Relaxed structures from a DFT study of the fcc Cu(111) / fcc Ir(111) junction

They can include metastable forms and reference structures, such as a clean host or a free molecule. Learned potentials proposed many of the starting structures, and made any amorphous part.

One of the parted halves (Cu80), relaxed in r2SCAN with the first 32 atoms held:
80
Lattice="9.9585 0 0 -4.9792 8.6243 0 0 0 33" pbc="T T F"
Cu 0 1.437 6.5
Cu 2.49 1.437 6.5
Cu 4.979 1.437 6.5
Cu 7.469 1.437 6.5
Cu -1.245 3.593 6.5
Cu 1.245 3.593 6.5
Cu 3.734 3.593 6.5
Cu 6.224 3.593 6.5
Cu -2.49 5.75 6.5
Cu 0 5.75 6.5
Cu 2.49 5.75 6.5
Cu 4.979 5.75 6.5
Cu -3.734 7.906 6.5
Cu -1.245 7.906 6.5
Cu 1.245 7.906 6.5
Cu 3.734 7.906 6.5
Cu 1.245 0.719 8.587
Cu 3.734 0.719 8.587
Cu 6.224 0.719 8.587
Cu 8.714 0.719 8.587
Cu 0 2.875 8.587
Cu 2.49 2.875 8.587
Cu 4.979 2.875 8.587
Cu 7.469 2.875 8.587
Cu -1.245 5.031 8.587
Cu 1.245 5.031 8.587
Cu 3.734 5.031 8.587
Cu 6.224 5.031 8.587
Cu -2.49 7.187 8.587
Cu 0 7.187 8.587
Cu 2.49 7.187 8.587
Cu 4.979 7.187 8.587
Cu 1.244 2.152 10.666
Cu 3.734 2.153 10.667
Cu 6.224 2.153 10.667
Cu 8.714 2.153 10.667
Cu 0 4.309 10.667
Cu 2.489 4.308 10.666
Cu 4.979 4.309 10.667
Cu 7.469 4.309 10.666
Cu -1.245 6.465 10.667
Cu 1.245 6.465 10.667
Cu 3.734 6.465 10.667
Cu 6.224 6.465 10.666
Cu -2.49 8.621 10.667
Cu 0 8.621 10.666
Cu 2.49 8.621 10.666
Cu 4.979 8.621 10.666
Cu -0.001 1.43 12.746
Cu 2.489 1.43 12.747
Cu 4.979 1.43 12.747
Cu 7.468 1.43 12.747
Cu -1.245 3.586 12.747
Cu 1.245 3.586 12.747
Cu 3.734 3.586 12.747
Cu 6.224 3.586 12.747
Cu -2.49 5.742 12.747
Cu -0.001 5.742 12.747
Cu 2.489 5.742 12.747
Cu 4.979 5.742 12.747
Cu -3.735 7.898 12.747
Cu -1.245 7.899 12.747
Cu 1.244 7.898 12.746
Cu 3.734 7.899 12.747
Cu 1.245 0.72 14.816
Cu 3.734 0.72 14.816
Cu 6.224 0.72 14.815
Cu 8.713 0.721 14.815
Cu 0 2.877 14.816
Cu 2.489 2.877 14.816
Cu 4.978 2.877 14.816
Cu 7.468 2.877 14.816
Cu -1.245 5.032 14.816
Cu 1.244 5.033 14.816
Cu 3.734 5.032 14.816
Cu 6.223 5.032 14.816
Cu -2.49 7.189 14.816
Cu -0.001 7.189 14.815
Cu 2.489 7.189 14.815
Cu 4.979 7.189 14.815

One of the parted halves (Ir65), relaxed in r2SCAN with the first 26 atoms held:
65
Lattice="9.9585 0 0 -4.9792 8.6243 0 0 0 33" pbc="T T F"
Ir 4.061 0.326 23.663
Ir 1.38 0.989 23.663
Ir 8.657 1.653 23.663
Ir 5.976 2.316 23.663
Ir 3.295 2.979 23.663
Ir 0.614 3.643 23.663
Ir -2.067 4.306 23.663
Ir 5.21 4.97 23.663
Ir 2.529 5.633 23.663
Ir -0.152 6.296 23.663
Ir -2.833 6.96 23.663
Ir 4.444 7.623 23.663
Ir 1.763 8.287 23.663
Ir -0.152 0.547 25.865
Ir 7.125 1.21 25.865
Ir 4.444 1.874 25.865
Ir 1.763 2.537 25.865
Ir -0.918 3.2 25.865
Ir 6.359 3.864 25.865
Ir 3.678 4.527 25.865
Ir 0.997 5.191 25.865
Ir -1.684 5.854 25.865
Ir 5.593 6.518 25.865
Ir 2.912 7.181 25.865
Ir 0.231 7.844 25.865
Ir -2.45 8.508 25.865
Ir 4.061 0.324 17.125
Ir 1.38 0.988 17.125
Ir 8.657 1.651 17.125
Ir 5.977 2.315 17.125
Ir 3.296 2.978 17.125
Ir 0.614 3.642 17.125
Ir -2.067 4.306 17.125
Ir 5.211 4.968 17.125
Ir 2.53 5.632 17.126
Ir -0.152 6.295 17.125
Ir -2.832 6.959 17.125
Ir 4.444 7.622 17.125
Ir 1.764 8.285 17.125
Ir -0.151 0.545 19.272
Ir 7.126 1.209 19.272
Ir 4.445 1.872 19.272
Ir 1.764 2.535 19.272
Ir -0.917 3.199 19.272
Ir 6.36 3.862 19.272
Ir 3.679 4.526 19.272
Ir 0.998 5.189 19.272
Ir -1.683 5.853 19.272
Ir 5.594 6.516 19.272
Ir 2.913 7.179 19.272
Ir 0.232 7.843 19.272
Ir -2.449 8.506 19.272
Ir 8.275 0.104 21.474
Ir 5.594 0.767 21.473
Ir 2.913 1.43 21.473
Ir 0.232 2.094 21.473
Ir 7.509 2.757 21.473
Ir 4.828 3.421 21.473
Ir 2.147 4.084 21.473
Ir -0.535 4.748 21.473
Ir 6.743 5.411 21.474
Ir 4.062 6.074 21.474
Ir 1.381 6.738 21.473
Ir -1.3 7.401 21.473
Ir -3.982 8.065 21.473
